Relaxed surfaces of Sc2O3 (Ia-3)

Miller indices refer to the conventional cell with roughly a = 9.8 Å. A slab's termination, or an adsorbate's site, needn't be the most stable one. Unless it was free, the lattice is the bulk crystal's, which may come from another functional.

A (100) slab with Sc4O beyond the crystal's formula (O70Sc50, net moment 2 μB), relaxed in r2SCAN:
120
Lattice="9.8356 0 0 0 9.8356 0 0 0 29.6534" pbc="T T F"
Sc 2.863 0.071 7.607
Sc 6.971 4.695 7.572
Sc 2.076 4.983 7.658
Sc 5.005 7.368 7.831
Sc 9.752 2.42 7.906
O 1.222 0.8 8.395
O 8.577 4.051 8.52
O 3.682 5.767 8.467
O 3.884 1.315 8.622
O 1.022 6.244 8.634
O 6.158 8.793 8.574
O 5.929 3.523 8.66
O 1.368 3.567 8.887
O 6.344 6.149 8.856
O 3.509 8.496 8.851
O 8.572 1.388 9.092
Sc 4.998 0.024 9.842
Sc 9.804 0.027 9.91
Sc 2.496 2.09 9.919
Sc 7.379 2.779 9.941
Sc 4.944 4.859 9.908
Sc 9.806 4.976 9.934
Sc 2.449 7.038 9.918
Sc 7.312 7.722 9.904
O 3.51 3.62 10.827
O 1.415 8.548 10.846
O 6.315 1.286 10.862
O 8.418 6.207 10.854
O 0.96 1.389 11.177
O 8.913 3.552 11.212
O 3.987 6.302 11.171
O 5.831 8.471 11.23
O 3.639 0.94 11.299
O 6.198 3.966 11.337
O 1.284 5.874 11.313
O 8.533 8.897 11.267
Sc 4.914 2.44 12.032
Sc 9.822 7.397 12.009
Sc 2.119 0.002 12.361
Sc 2.812 4.924 12.368
Sc 7.726 4.917 12.382
Sc 7.019 9.824 12.37
Sc 0.004 2.461 12.714
Sc 4.915 7.381 12.718
O 8.55 0.939 13.432
O 1.292 3.982 13.432
O 6.205 5.86 13.443
O 3.625 8.895 13.439
O 5.86 1.39 13.543
O 3.975 3.53 13.529
O 8.895 6.314 13.537
O 0.933 8.449 13.531
O 1.392 1.292 13.879
O 8.449 3.624 13.894
O 3.52 6.207 13.881
O 6.309 8.542 13.898
Sc 0 0 14.827
Sc 4.918 0 14.827
Sc 7.384 2.102 14.83
Sc 2.458 2.812 14.822
Sc 0 4.918 14.827
Sc 4.918 4.918 14.827
Sc 7.377 7.024 14.831
Sc 2.452 7.733 14.823
O 3.527 1.293 15.755
O 6.315 3.629 15.773
O 1.386 6.211 15.76
O 8.443 8.544 15.774
O 8.902 1.387 16.123
O 0.941 3.521 16.116
O 5.861 6.305 16.124
O 3.976 8.445 16.111
O 6.21 0.94 16.215
O 3.631 3.975 16.21
O 8.543 5.853 16.222
O 1.286 8.897 16.222
Sc 4.921 2.455 16.936
Sc 9.831 7.374 16.939
Sc 2.816 0.012 17.283
Sc 2.109 4.919 17.271
Sc 7.023 4.911 17.285
Sc 7.717 9.833 17.292
Sc 0.014 2.439 17.645
Sc 4.922 7.396 17.621
O 8.552 3.961 18.34
O 3.638 5.87 18.316
O 1.302 0.938 18.387
O 4.005 1.365 18.424
O 0.923 6.284 18.441
O 6.197 8.896 18.355
O 5.848 3.534 18.482
O 8.876 8.446 18.476
O 8.421 1.287 18.808
O 1.417 3.628 18.799
O 6.326 6.216 18.826
O 3.521 8.55 18.792
Sc 2.524 2.114 19.749
Sc 7.387 2.797 19.735
Sc 0.029 4.86 19.72
Sc 4.892 4.977 19.745
Sc 2.456 7.057 19.713
Sc 7.34 7.746 19.735
Sc 0.031 9.808 19.744
Sc 4.837 9.812 19.811
O 1.264 8.448 20.561
O 6.327 1.34 20.803
O 3.492 3.687 20.797
O 8.467 6.269 20.767
O 8.813 3.592 21.019
O 3.906 6.313 20.994
O 5.951 8.52 21.031
O 3.678 1.043 21.08
O 1.259 5.785 21.134
O 6.153 4.069 21.186
O 8.614 9.035 21.259
Sc 0.084 7.416 21.747
Sc 4.831 2.467 21.823
Sc 7.76 4.853 21.995
Sc 6.973 9.765 22.046
Sc 2.864 5.141 22.081
